Relaxed structures from a DFT study of Y on Zn's site in Zn2SnO4 (P4122)

They can include metastable forms and reference structures, such as a clean host or a free molecule. Learned potentials proposed many of the starting structures, and made any amorphous part.

A periodic cell (O64Sn16YZn31, charge +1), relaxed in r2SCAN:
112
Lattice="6.133 6.133 -8.6148 6.133 -6.133 -8.6148 -6.133 6.133 -8.6148" pbc="T T T"
O 6.057 4.62 -23.679
Zn 4.638 6.134 -23.605
O 4.575 3.223 -21.637
O 4.555 6.078 -21.561
O 7.715 3.217 -21.465
Sn 3.069 4.696 -21.536
Zn 6.138 4.77 -21.546
O 2.947 4.56 -19.467
Sn 7.566 3.07 -19.397
O 6.197 4.573 -19.448
O 2.956 1.58 -19.316
O 6.19 1.573 -19.344
O 9.061 1.582 -19.284
O 2.917 7.72 -19.297
Zn 4.595 4.59 -18.306
O 7.644 0.05 -17.284
Sn 3.158 1.442 -17.256
O 1.621 2.923 -17.336
O 7.676 2.945 -17.318
O 1.569 6.188 -17.287
O 1.575 9.044 -17.311
O 10.531 -0.027 -17.161
O 4.618 0.051 -17.178
Zn 6.132 1.4 -17.231
Sn 9.101 1.443 -17.21
O 4.568 6.193 -17.175
Sn 3.071 7.564 -17.23
O 4.586 2.944 -17.143
Zn 7.666 4.592 -16.157
Zn 1.565 4.59 -16.146
Zn 1.602 10.631 -16.116
O 3.205 1.583 -15.181
O 3.209 7.713 -15.16
Zn 4.773 0 -15.068
O 6.073 1.575 -15.119
O 9.308 1.58 -15.149
Sn 4.699 3.072 -15.062
Zn 4.754 6.14 -15.078
Zn -1.373 6.151 -15.081
O -0.057 7.718 -15.134
Sn -1.433 9.219 -15.089
O 3.226 -1.573 -14.986
O 6.079 -1.567 -15.011
O 9.324 -1.571 -14.986
O -0.1 1.565 -15.026
Sn -1.479 3.087 -15.043
O -0.073 4.556 -15.036
O 3.202 4.555 -14.994
O 6.066 4.575 -15.015
Zn 1.595 1.568 -13.958
Zn 7.66 1.567 -13.955
Zn 1.562 7.697 -14.007
O 4.562 -2.919 -13.008
O 4.572 -0.05 -12.97
O -1.598 3.21 -12.996
O 4.549 3.215 -12.995
O -1.57 6.071 -12.995
O 4.558 6.07 -12.978
Sn 3.08 -1.429 -12.921
Zn 6.133 -1.369 -12.922
O 1.575 -0.062 -12.871
O 7.701 -0.061 -12.853
Sn 3.054 4.703 -12.928
Zn -0.002 4.763 -12.924
Zn 6.127 4.768 -12.917
O 1.56 6.082 -12.877
O 7.729 -2.922 -12.849
O 1.569 3.215 -12.84
O 7.688 3.223 -12.826
Zn -1.528 7.699 -11.894
Zn 4.538 7.7 -11.892
Zn -1.567 1.57 -11.825
Zn 4.57 1.563 -11.838
O 2.929 -1.578 -10.854
O -3.192 4.561 -10.863
O 2.904 4.559 -10.863
Sn 7.608 -3.049 -10.803
O 6.203 -1.579 -10.811
Zn 1.376 0.006 -10.77
Zn 7.503 0.016 -10.766
Sn 1.421 3.066 -10.77
Sn 7.563 3.088 -10.759
O 0.051 4.566 -10.836
O 6.206 4.62 -10.784
Zn 1.358 6.133 -10.779
O 0.054 1.565 -10.714
O 2.922 1.58 -10.685
O 6.189 1.585 -10.711
Zn 4.566 -1.546 -9.7
Zn 4.528 4.499 -9.732
Zn -1.548 4.565 -9.693
O 1.562 0.062 -8.673
O 1.578 2.929 -8.703
O -4.402 6.103 -8.688
Y 6.134 -4.864 -8.616
O 4.562 0.053 -8.561
Zn -0.002 1.379 -8.616
Sn 3.061 1.431 -8.615
Zn 6.132 1.365 -8.615
O 4.51 -3.213 -8.511
O -1.58 2.929 -8.53
O 4.556 2.913 -8.537
Zn 1.545 4.564 -7.54
O -0.056 1.566 -6.518
O 3.213 1.587 -6.549
Sn -1.424 3.066 -6.462
O 3.182 -1.572 -6.382
Zn 1.564 1.57 -5.405
Sn 3.062 -1.438 -4.314
O 1.576 -0.056 -4.287
Zn 1.492 0 -2.243
O 0.098 1.563 -2.206

A periodic cell (O64Sn16YZn31, charge +1), relaxed in r2SCAN:
112
Lattice="6.133 6.133 -8.6148 6.133 -6.133 -8.6148 -6.133 6.133 -8.6148" pbc="T T T"
Zn 4.671 6.101 -23.714
O 6.073 4.579 -23.632
O 4.556 3.204 -21.627
O 4.577 6.074 -21.592
Zn 6.101 4.675 -21.511
O 7.714 3.167 -21.435
Zn 4.559 7.696 -20.452
O 2.924 4.56 -19.468
Sn 7.557 3.055 -19.367
O 6.187 4.557 -19.424
O 2.931 1.577 -19.342
O 6.183 1.561 -19.328
O 9.053 1.567 -19.306
O 2.928 7.715 -19.3
Zn 4.566 4.583 -18.31
O 7.694 0.047 -17.287
Sn 3.106 1.439 -17.305
O 1.592 2.92 -17.31
O 7.697 2.922 -17.308
O 1.57 6.201 -17.29
O 1.58 9.059 -17.319
O 4.579 0.048 -17.192
O 1.579 0.08 -17.249
O 10.685 0.056 -17.19
Zn 6.141 1.365 -17.227
Sn 9.183 1.428 -17.244
O 4.572 2.939 -17.164
O 4.566 6.195 -17.176
Sn 3.07 7.573 -17.232
Zn 1.553 4.597 -16.175
Zn 7.68 4.579 -16.165
Zn 1.56 10.684 -16.159
O -0.188 1.558 -15.202
O 3.298 1.559 -15.237
O 9.296 1.58 -15.175
O 3.215 7.709 -15.163
Zn 4.784 -0.013 -15.086
O 6.08 1.57 -15.131
Sn 4.738 3.092 -15.1
Zn -1.36 6.137 -15.078
Zn 4.755 6.154 -15.079
O -0.051 7.7 -15.134
Sn -1.43 9.197 -15.083
O 3.2 -1.584 -14.972
O 6.077 -1.564 -15.015
O 9.34 -1.578 -14.99
O -0.063 4.524 -15.029
O 3.183 4.52 -14.979
O 6.078 4.598 -15.017
Y 1.546 1.55 -13.997
Zn 7.68 1.566 -13.993
Zn 1.565 7.687 -14.009
O 4.585 -2.951 -13.006
O 4.524 -0.06 -12.973
O -1.585 3.2 -13.03
O 4.517 3.187 -13.026
O -1.561 6.07 -12.988
O 4.587 6.084 -12.981
Sn 3.093 -1.519 -12.891
Zn 6.136 -1.362 -12.924
Sn 9.198 -1.431 -12.921
O 7.7 -0.053 -12.869
Sn 3.086 4.735 -12.902
Zn -0.006 4.777 -12.917
Zn 6.145 4.766 -12.922
O 1.571 6.082 -12.874
O 7.714 -2.919 -12.838
O 1.559 -0.185 -12.796
O 7.704 3.218 -12.839
O 1.563 3.292 -12.764
Zn -1.543 7.688 -11.866
Zn 4.587 1.56 -11.829
Zn 4.574 7.688 -11.834
O -3.211 4.562 -10.853
Sn 7.566 -3.065 -10.773
O 2.931 -1.601 -10.832
O 6.193 -1.562 -10.828
Zn 7.514 0.005 -10.77
Sn 7.567 3.067 -10.772
O 0.052 4.583 -10.814
O 2.94 4.577 -10.836
O 6.195 4.57 -10.827
Zn 1.368 6.144 -10.777
O 6.196 -4.568 -10.719
Zn 1.372 -0.022 -10.717
O 0.081 1.581 -10.745
O 2.919 1.593 -10.684
O 6.195 1.566 -10.714
Sn 1.438 3.108 -10.703
Zn 4.579 -1.555 -9.695
Zn -1.565 4.567 -9.698
Zn 4.585 4.569 -9.691
Zn 6.106 -4.758 -8.667
O 1.57 0.066 -8.665
O 1.579 2.925 -8.667
O 4.527 -3.201 -8.554
O 4.571 0.056 -8.56
Zn -0.001 1.371 -8.614
Sn 3.075 1.434 -8.608
Zn 6.135 1.377 -8.618
O -1.569 2.925 -8.535
O 4.561 2.926 -8.534
Zn 1.562 4.58 -7.524
Sn 4.613 -3.04 -6.496
O -0.051 1.572 -6.52
O 3.216 1.578 -6.544
Sn -1.425 3.068 -6.467
O 3.18 -1.545 -6.383
Zn 1.565 1.565 -5.388
Sn 3.066 -1.427 -4.306
O 1.572 -0.05 -4.251
Zn 1.377 -0.002 -2.152

A periodic cell (O160Sn40YZn79, charge +1), relaxed in r2SCAN:
280
Lattice="6.133 12.266 -8.6148 6.133 12.266 8.6148 12.266 -6.133 -8.6148" pbc="T T T"
O 18.208 7.688 -15.201
Zn 16.93 6.094 -15.107
O 16.815 3.194 -13.002
O 16.843 6.068 -12.978
O 16.812 9.326 -13.03
Sn 15.325 4.697 -12.916
O 13.832 6.074 -12.863
Zn 18.38 10.92 -12.911
O 13.84 9.336 -12.836
O 19.955 9.427 -12.764
Zn 16.812 7.688 -11.833
Zn 13.638 0 -10.773
Sn 13.693 3.059 -10.769
O 15.189 4.55 -10.849
O 12.322 4.561 -10.824
Zn 13.633 6.126 -10.764
Sn 13.691 9.194 -10.767
O 12.324 10.697 -10.826
O 15.191 10.679 -10.85
O 18.446 10.724 -10.803
Zn 19.776 12.286 -10.765
O 12.319 1.561 -10.717
O 15.188 1.57 -10.68
O 12.32 7.695 -10.714
O 15.187 7.707 -10.682
O 18.476 7.713 -10.749
Sn 19.825 9.248 -10.693
O 18.453 13.835 -10.717
O 21.327 13.847 -10.689
Zn 10.703 4.573 -9.698
Zn 16.821 4.56 -9.675
Zn 10.706 10.693 -9.708
Zn 16.825 10.714 -9.679
Zn 12.229 -4.761 -8.67
O 13.823 0.058 -8.67
O 13.838 2.921 -8.698
O 13.831 6.187 -8.671
O 7.707 9.055 -8.7
O 13.84 9.056 -8.698
O 13.84 12.318 -8.67
O 19.965 12.328 -8.667
O 19.974 15.191 -8.703
O 10.697 0.051 -8.557
Zn 12.257 1.38 -8.621
Sn 15.325 1.431 -8.611
O 10.698 6.187 -8.563
O 16.833 6.193 -8.568
Zn 12.264 7.502 -8.616
Zn 18.389 7.511 -8.607
Sn 9.198 7.556 -8.62
Sn 15.326 7.562 -8.611
O 7.705 12.346 -8.632
O 10.716 12.313 -8.582
O 16.834 12.327 -8.555
Zn 12.284 13.632 -8.617
Zn 18.398 13.646 -8.613
Sn 15.337 13.7 -8.617
Sn 21.465 13.701 -8.618
O 10.685 2.923 -8.537
O 10.679 9.06 -8.534
O 16.823 9.054 -8.535
O 16.82 15.195 -8.532
Zn 13.811 -1.55 -7.558
Zn 7.685 10.684 -7.551
Zn 7.686 4.567 -7.546
Zn 13.815 4.568 -7.545
Zn 13.821 10.7 -7.545
Zn 19.958 10.731 -7.514
Zn 19.942 16.834 -7.549
O 9.421 13.822 -6.617
Sn 10.738 -3.039 -6.499
Zn 10.892 0.002 -6.462
O 9.337 1.572 -6.548
O 12.203 1.558 -6.517
O 15.471 1.566 -6.539
Sn 10.827 3.063 -6.467
Zn 10.884 6.124 -6.464
Zn 17.017 6.132 -6.461
O 6.074 7.7 -6.516
O 9.334 7.706 -6.549
O 12.203 7.692 -6.522
O 15.47 7.708 -6.545
O 18.335 7.697 -6.512
Sn 4.699 9.193 -6.464
Sn 10.831 9.187 -6.468
Sn 16.963 9.199 -6.461
Zn 10.911 12.248 -6.478
Zn 17.019 12.268 -6.46
O 12.215 13.831 -6.516
O 15.474 13.842 -6.546
O 18.341 13.831 -6.514
O 21.606 13.844 -6.547
Sn 16.967 15.331 -6.462
Sn 10.873 15.353 -6.482
Zn 17.018 18.392 -6.46
O 9.302 -1.551 -6.378
O 12.199 -1.614 -6.408
O 9.332 4.549 -6.382
O 12.202 4.56 -6.412
O 15.465 4.552 -6.382
O 6.07 10.711 -6.398
O 9.322 10.678 -6.35
O 12.2 10.694 -6.407
O 15.466 10.684 -6.382
O 18.334 10.702 -6.403
O 15.469 16.817 -6.376
O 18.34 16.83 -6.403
O 21.596 16.816 -6.377
O 12.217 16.852 -6.401
Zn 7.694 1.55 -5.392
Zn 13.82 1.567 -5.389
Zn 7.692 7.666 -5.391
Zn 13.821 7.687 -5.393
Y 7.672 13.808 -5.379
Zn 13.837 13.821 -5.39
Zn 19.96 13.821 -5.39
Zn 19.927 19.957 -5.375
O 10.691 -0.061 -4.366
O 4.553 3.206 -4.392
O 10.684 3.199 -4.398
O 16.816 3.211 -4.39
O 4.563 6.069 -4.361
O 10.69 6.061 -4.366
O 16.826 6.072 -4.362
O 10.711 9.301 -4.389
O 16.816 9.342 -4.391
O 10.645 12.204 -4.362
O 16.822 12.205 -4.362
O 10.642 15.444 -4.405
O 16.818 15.47 -4.391
O 10.723 18.349 -4.363
O 16.832 18.337 -4.359
Zn 6.128 -1.377 -4.309
Sn 9.189 -1.432 -4.299
O 13.834 -0.048 -4.253
Sn 9.192 4.686 -4.312
Sn 15.322 4.703 -4.312
Zn 6.13 4.752 -4.31
Zn 12.26 4.752 -4.313
O 7.695 6.062 -4.251
O 13.822 6.074 -4.26
Sn 9.224 10.74 -4.264
Zn 6.095 10.791 -4.269
Sn 15.321 10.831 -4.314
Zn 12.258 10.899 -4.312
Zn 18.391 10.896 -4.308
O 13.819 12.207 -4.259
O 19.962 12.206 -4.255
Sn 9.222 17.008 -4.282
Zn 12.279 17.02 -4.304
Sn 15.333 16.964 -4.307
Zn 18.396 17.02 -4.306
O 7.694 -0.06 -4.25
O 7.705 3.194 -4.227
O 13.838 3.206 -4.228
O 7.71 9.287 -4.199
O 13.833 9.339 -4.236
O 19.97 9.339 -4.227
O 7.684 12.076 -4.174
O 13.835 15.47 -4.228
O 19.978 15.468 -4.223
O 13.835 18.34 -4.249
Zn 4.589 1.561 -3.253
Zn 10.705 1.565 -3.234
Zn 4.566 7.67 -3.218
Zn 10.699 7.653 -3.215
Zn 16.83 7.694 -3.245
Zn 10.717 13.813 -3.204
Zn 16.839 13.826 -3.238
Zn 10.712 19.975 -3.231
Zn 16.838 19.955 -3.234
Zn 7.507 -0.004 -2.153
Sn 7.563 3.059 -2.158
Sn 13.693 3.069 -2.158
O 9.055 4.547 -2.24
O 2.919 4.552 -2.237
O 6.188 4.559 -2.212
O 12.316 4.563 -2.215
O 15.184 4.556 -2.243
Zn 7.505 6.119 -2.15
Zn 13.628 6.127 -2.163
Sn 13.682 9.197 -2.171
Sn 19.823 9.202 -2.162
O 6.18 10.673 -2.18
O 9.061 10.653 -2.205
O 12.31 10.701 -2.219
O 15.178 10.689 -2.245
O 18.453 10.699 -2.205
Zn 13.642 12.259 -2.155
Sn 13.703 15.327 -2.156
O 9.072 16.839 -2.215
O 12.321 16.823 -2.216
O 15.189 16.818 -2.238
Zn 13.64 18.395 -2.154
Sn 13.696 21.46 -2.157
O 2.921 1.575 -2.11
O 6.187 1.561 -2.099
O 9.059 1.572 -2.071
O 6.178 7.679 -2.083
O 9.054 7.691 -2.057
O 12.316 7.694 -2.099
O 15.179 7.71 -2.088
O 18.454 7.696 -2.109
Sn 7.555 9.171 -2.126
Zn 7.492 12.234 -2.091
O 12.325 13.827 -2.098
O 15.192 13.838 -2.073
O 9.039 13.86 -2.072
O 12.322 19.962 -2.098
O 15.191 19.977 -2.072
Zn 4.571 4.586 -1.091
Zn 10.701 4.575 -1.084
Zn 16.827 4.57 -1.092
Zn 10.717 10.692 -1.057
Zn 16.824 10.718 -1.096
Zn 10.727 16.842 -1.059
Sn 3.106 1.428 -0.074
O 1.589 2.91 -0.081
O 7.707 2.921 -0.084
O 13.812 6.184 -0.064
O 7.705 9.045 -0.064
O 13.823 9.062 -0.099
O 13.828 12.322 -0.061
O 13.839 15.187 -0.087
O 13.828 18.452 -0.058
O 7.691 6.183 -0.049
O 16.805 6.188 0.033
Zn 6.127 7.498 0.015
Zn 12.253 7.51 0
Sn 9.195 7.552 0.013
Sn 15.301 7.56 -0.025
O 7.693 12.328 -0.042
Zn 12.268 13.64 0.004
Sn 9.204 13.694 0.007
Sn 15.331 13.695 -0.002
O 7.708 15.192 -0.042
Zn 12.266 19.772 -0.001
O 4.568 2.936 0.066
O 4.553 6.181 0.068
O 10.694 6.183 0.058
O 4.548 9.051 0.09
O 10.681 9.051 0.091
O 16.783 9.067 0.056
O 10.698 12.322 0.05
O 10.686 15.189 0.084
O 10.701 18.461 0.059
O 10.687 21.33 0.083
Zn 7.703 4.568 1.07
Zn 7.684 10.697 1.083
Zn 13.795 10.706 1.061
O 15.419 7.714 2.049
O 6.07 7.702 2.107
O 9.332 7.702 2.079
O 12.193 7.695 2.102
O 9.34 13.84 2.073
O 12.204 13.827 2.099
Zn 4.756 6.143 2.155
Sn 4.695 9.199 2.156
Sn 10.821 9.193 2.16
O 6.066 10.701 2.206
O 9.331 10.685 2.238
O 12.195 10.694 2.208
Zn 10.885 12.262 2.155
Sn 10.834 15.33 2.156
O 9.34 16.821 2.237
O 12.205 16.831 2.204
Zn 10.889 18.397 2.155
O 3.177 4.509 2.256
Zn 7.688 7.688 3.234
Zn 7.691 13.821 3.226
O 10.68 9.34 4.229
Sn 9.191 10.833 4.307
Zn 6.126 10.892 4.306
O 10.695 12.202 4.251
Sn 9.195 16.963 4.304
O 7.704 9.339 4.391
O 7.691 12.206 4.36
O 6.19 10.699 6.413
O 9.048 10.695 6.381
Zn 7.501 12.258 6.456

A periodic cell (O64Sn16YZn31, charge +1), relaxed in HSE06:
112
Lattice="6.133 6.133 -8.6148 6.133 -6.133 -8.6148 -6.133 6.133 -8.6148" pbc="T T T"
Zn 4.666 6.101 -23.718
O 6.061 4.572 -23.639
O 4.55 3.203 -21.636
O 4.571 6.062 -21.592
Sn 3.067 4.699 -21.534
Zn 6.101 4.669 -21.512
O 7.723 3.167 -21.431
Zn 4.558 7.69 -20.453
O 2.928 4.551 -19.477
Sn 7.565 3.053 -19.371
O 6.201 4.547 -19.421
O 2.931 1.586 -19.328
O 6.196 1.568 -19.333
O 9.057 1.574 -19.297
O 2.93 7.722 -19.29
Zn 4.572 4.585 -18.308
O 7.7 0.062 -17.284
Sn 3.103 1.443 -17.301
O 1.599 2.921 -17.32
O 7.707 2.925 -17.319
O 1.575 6.212 -17.285
O 1.589 9.064 -17.326
O 1.585 0.093 -17.246
O 4.572 0.067 -17.193
O 10.679 0.068 -17.194
Zn 6.143 1.376 -17.227
Sn 9.185 1.432 -17.245
O 4.562 2.94 -17.15
O 4.561 6.208 -17.18
Sn 3.069 7.577 -17.231
Zn 1.55 4.597 -16.175
Zn 7.679 4.583 -16.168
Zn 1.556 10.69 -16.163
O -0.191 1.565 -15.192
O 3.283 1.568 -15.237
O 9.298 1.59 -15.185
O 3.213 7.714 -15.172
Zn 4.774 -0.009 -15.085
O 6.066 1.58 -15.126
Sn 4.729 3.093 -15.095
Zn -1.371 6.138 -15.078
Zn 4.752 6.151 -15.079
O -0.067 7.707 -15.13
Sn -1.435 9.198 -15.083
O 3.196 -1.591 -14.962
O 6.059 -1.57 -15.016
O 9.336 -1.583 -14.981
O -0.075 4.52 -15.031
O 3.181 4.51 -14.97
O 6.066 4.586 -15.023
Y 1.542 1.546 -14.001
Zn 7.68 1.561 -13.992
Zn 1.561 7.68 -14.007
O 4.577 -2.956 -13.013
O 4.519 -0.072 -12.97
O -1.593 3.196 -13.038
O 4.511 3.181 -13.03
O -1.57 6.06 -12.985
O 4.581 6.066 -12.979
Sn 3.096 -1.52 -12.891
Zn 6.136 -1.37 -12.921
O 7.706 -0.067 -12.87
Sn 3.088 4.725 -12.905
Zn -0.01 4.772 -12.916
Zn 6.15 4.757 -12.922
O 1.578 6.065 -12.877
O 7.722 -2.921 -12.83
O 1.566 -0.186 -12.808
O 7.714 3.213 -12.83
O 1.566 3.28 -12.768
Zn -1.544 7.686 -11.865
Zn 4.594 1.552 -11.825
Zn 4.581 7.679 -11.835
O -3.205 4.554 -10.862
O 2.939 4.563 -10.85
Sn 7.574 -3.062 -10.772
O 2.934 -1.61 -10.843
O 6.207 -1.57 -10.822
Zn 7.521 0.003 -10.769
O 0.093 1.585 -10.752
Sn 7.576 3.068 -10.77
O 0.066 4.574 -10.808
O 6.209 4.563 -10.822
Zn 1.376 6.143 -10.776
O 6.213 -4.561 -10.721
Zn 1.378 -0.024 -10.721
O 2.921 1.601 -10.676
O 6.212 1.575 -10.717
Sn 1.442 3.104 -10.707
Zn 4.582 -1.551 -9.693
Zn -1.559 4.575 -9.693
Zn 4.585 4.574 -9.693
Zn 6.106 -4.754 -8.667
O 1.573 0.081 -8.665
O 1.586 2.931 -8.676
O 4.564 0.072 -8.563
Zn -0.003 1.385 -8.614
Sn 3.075 1.441 -8.61
Zn 6.136 1.388 -8.618
O 4.522 -3.199 -8.544
O -1.58 2.93 -8.525
O 4.553 2.93 -8.525
Zn 1.553 4.588 -7.524
O 3.211 1.59 -6.554
Sn 4.61 -3.036 -6.495
O -0.065 1.58 -6.516
Sn -1.435 3.066 -6.467
O 3.177 -1.555 -6.372
Zn 1.56 1.561 -5.385
Sn 3.065 -1.433 -4.305
O 1.58 -0.063 -4.255
Zn 1.386 -0.002 -2.155

A periodic cell (O64Sn16YZn31, net moment 1 μB), relaxed in HSE06:
112
Lattice="6.133 6.133 -8.6148 6.133 -6.133 -8.6148 -6.133 6.133 -8.6148" pbc="T T T"
Zn 4.671 6.099 -23.718
O 6.063 4.569 -23.638
O 4.551 3.202 -21.636
O 4.572 6.06 -21.595
Zn 6.103 4.669 -21.516
O 7.72 3.164 -21.433
Zn 4.557 7.688 -20.455
O 2.927 4.549 -19.477
Sn 7.562 3.05 -19.374
O 6.199 4.545 -19.425
O 2.93 1.582 -19.326
O 6.193 1.564 -19.331
O 9.055 1.569 -19.301
O 2.928 7.719 -19.291
Zn 4.571 4.582 -18.31
O 1.585 0.086 -17.251
O 7.701 0.056 -17.286
Sn 3.103 1.437 -17.294
O 1.597 2.916 -17.324
O 7.707 2.919 -17.32
O 1.573 6.207 -17.289
O 1.589 9.058 -17.329
O 4.572 0.059 -17.192
O 10.681 0.063 -17.194
Zn 6.143 1.368 -17.226
Sn 9.186 1.425 -17.249
O 4.562 2.935 -17.155
O 4.562 6.202 -17.178
Sn 3.069 7.569 -17.23
Zn 1.55 4.592 -16.18
Zn 7.679 4.578 -16.169
Zn 1.557 10.685 -16.165
O -0.18 1.559 -15.192
O 3.276 1.56 -15.228
O 9.301 1.585 -15.186
O 3.214 7.709 -15.17
Zn 4.77 -0.014 -15.087
O 6.067 1.572 -15.129
Sn 4.729 3.082 -15.099
Zn -1.367 6.135 -15.079
Zn 4.754 6.146 -15.08
O -0.064 7.703 -15.133
Sn -1.432 9.195 -15.086
O 3.196 -1.594 -14.965
O 6.06 -1.572 -15.017
O 9.338 -1.585 -14.984
O -0.071 4.518 -15.031
O 3.18 4.505 -14.974
O 6.066 4.579 -15.023
Y 1.542 1.54 -14.004
Zn 7.68 1.558 -13.994
Zn 1.562 7.676 -14.01
O 4.575 -2.956 -13.012
O 4.518 -0.076 -12.973
O -1.592 3.195 -13.038
O 4.509 3.175 -13.032
O -1.57 6.059 -12.988
O 4.58 6.064 -12.982
Sn 3.092 -1.522 -12.893
Zn 6.138 -1.371 -12.925
Sn 9.198 -1.436 -12.921
O 7.707 -0.067 -12.871
Sn 3.087 4.723 -12.906
Zn -0.012 4.766 -12.916
Zn 6.148 4.753 -12.924
O 1.575 6.062 -12.876
O 7.721 -2.923 -12.835
O 1.564 -0.181 -12.811
O 7.713 3.211 -12.835
O 1.564 3.272 -12.776
Zn -1.546 7.684 -11.866
Zn 4.594 1.547 -11.826
Zn 4.581 7.676 -11.837
O -3.207 4.552 -10.861
Sn 7.567 -3.064 -10.779
O 2.933 -1.612 -10.842
O 6.202 -1.571 -10.828
Zn 7.52 -0.001 -10.77
O 0.09 1.581 -10.752
Sn 7.57 3.066 -10.774
O 0.063 4.571 -10.811
O 2.938 4.561 -10.85
O 6.205 4.56 -10.827
Zn 1.373 6.14 -10.779
O 6.209 -4.566 -10.721
Zn 1.376 -0.027 -10.724
O 2.919 1.595 -10.679
O 6.21 1.57 -10.716
Sn 1.439 3.102 -10.71
Zn 4.583 -1.555 -9.693
Zn -1.561 4.569 -9.694
Zn 4.585 4.569 -9.694
Zn 6.109 -4.758 -8.666
O 1.573 0.074 -8.669
O 1.585 2.926 -8.678
O 4.565 0.065 -8.562
Zn -0.003 1.379 -8.617
Sn 3.075 1.434 -8.609
Zn 6.135 1.385 -8.62
O 4.524 -3.205 -8.544
O -1.579 2.924 -8.527
O 4.553 2.925 -8.528
Zn 1.553 4.582 -7.524
O 3.212 1.584 -6.553
Sn 4.619 -3.043 -6.495
O -0.063 1.575 -6.52
Sn -1.431 3.062 -6.466
O 3.18 -1.562 -6.377
Zn 1.56 1.558 -5.387
Sn 3.064 -1.433 -4.307
O 1.577 -0.066 -4.255
Zn 1.382 -0.006 -2.156

A periodic cell (O64Sn16YZn31, charge +1), relaxed in DD-RSH-CAM:
112
Lattice="6.133 6.133 -8.6148 6.133 -6.133 -8.6148 -6.133 6.133 -8.6148" pbc="T T T"
Zn 4.658 6.102 -23.719
O 4.542 3.205 -21.646
O 4.563 6.044 -21.59
Sn 3.065 4.689 -21.533
Zn 6.101 4.66 -21.511
O 7.73 3.169 -21.422
Zn 4.56 7.684 -20.451
O 2.93 4.544 -19.487
Sn 7.575 3.053 -19.374
O 6.218 4.54 -19.421
O 2.93 1.594 -19.311
O 6.214 1.573 -19.336
O 9.057 1.582 -19.286
O 2.929 7.731 -19.278
Zn 4.58 4.59 -18.307
O 7.706 0.081 -17.281
Sn 3.103 1.451 -17.291
O 1.609 2.922 -17.333
O 7.715 2.925 -17.331
O 1.582 6.231 -17.284
O 1.597 9.063 -17.338
O 1.59 0.11 -17.245
O 4.566 0.085 -17.194
O 10.672 0.086 -17.195
Zn 6.142 1.389 -17.229
Sn 9.185 1.442 -17.243
O 4.557 6.227 -17.181
Sn 3.07 7.586 -17.231
O 4.553 2.94 -17.138
Zn 1.544 4.604 -16.178
Zn 7.674 4.59 -16.167
Zn 1.55 10.693 -16.165
O -0.197 1.57 -15.187
O 3.276 1.576 -15.238
O 9.301 1.598 -15.195
O 3.212 7.722 -15.182
Zn 4.765 -0.009 -15.086
O 6.049 1.585 -15.125
Sn 4.718 3.089 -15.094
Zn -1.385 6.137 -15.079
Zn 4.743 6.15 -15.078
O -0.086 7.712 -15.128
Sn -1.445 9.199 -15.083
O 3.196 -1.6 -14.952
O 9.337 -1.59 -14.97
O -0.091 4.517 -15.033
O 3.181 4.503 -14.96
O 6.049 4.577 -15.024
O -0.09 10.698 -15.026
Y 1.536 1.536 -14.004
Zn 7.675 1.554 -13.994
Zn 1.553 7.675 -14.006
O 4.563 -2.953 -13.025
O 4.516 -0.09 -12.969
O -1.6 3.197 -13.049
O 4.503 3.181 -13.041
O -1.578 6.042 -12.983
O 4.574 6.05 -12.977
Sn 3.091 -1.523 -12.891
Zn 6.137 -1.385 -12.922
O 7.712 -0.085 -12.872
Sn 3.088 4.717 -12.906
Zn 6.149 4.746 -12.922
Zn -0.01 4.764 -12.915
O 1.585 6.048 -12.877
O 7.73 -2.922 -12.82
O 1.57 -0.195 -12.814
O 7.722 3.212 -12.819
O 1.576 3.274 -12.763
Zn -1.54 7.68 -11.863
Zn 4.603 1.545 -11.825
Zn 4.589 7.675 -11.836
O 2.933 -1.618 -10.855
O -3.203 4.546 -10.873
O 2.94 4.553 -10.863
Sn 7.583 -3.059 -10.774
O 6.223 -1.576 -10.821
Zn 7.532 0.002 -10.769
O 0.11 1.591 -10.754
Sn 7.585 3.071 -10.77
O 0.084 4.567 -10.808
O 6.227 4.558 -10.819
Zn 1.389 6.142 -10.774
O 6.231 -4.554 -10.721
Zn 1.387 -0.026 -10.72
O 2.921 1.61 -10.667
O 6.23 1.582 -10.718
Sn 1.451 3.104 -10.712
Zn 4.587 -1.546 -9.693
Zn -1.551 4.582 -9.693
Zn 4.59 4.58 -9.692
Zn 6.105 -4.744 -8.666
O 1.579 0.098 -8.665
O 1.594 2.93 -8.691
O 4.557 0.09 -8.565
Zn -0.002 1.399 -8.612
Sn 3.074 1.449 -8.612
Zn 6.135 1.399 -8.618
O 4.514 -3.2 -8.531
O -1.588 2.931 -8.513
O 4.543 2.93 -8.513
Zn 1.546 4.592 -7.526
O 3.21 1.598 -6.566
Sn 4.609 -3.04 -6.494
O -0.083 1.585 -6.514
Sn -1.444 3.065 -6.467
O 3.179 -1.569 -6.361
O -0.091 4.556 -6.404
Zn 1.554 1.555 -5.385
Sn 3.065 -1.444 -4.305
O 1.585 -0.082 -4.257
Zn 1.399 -0.001 -2.158
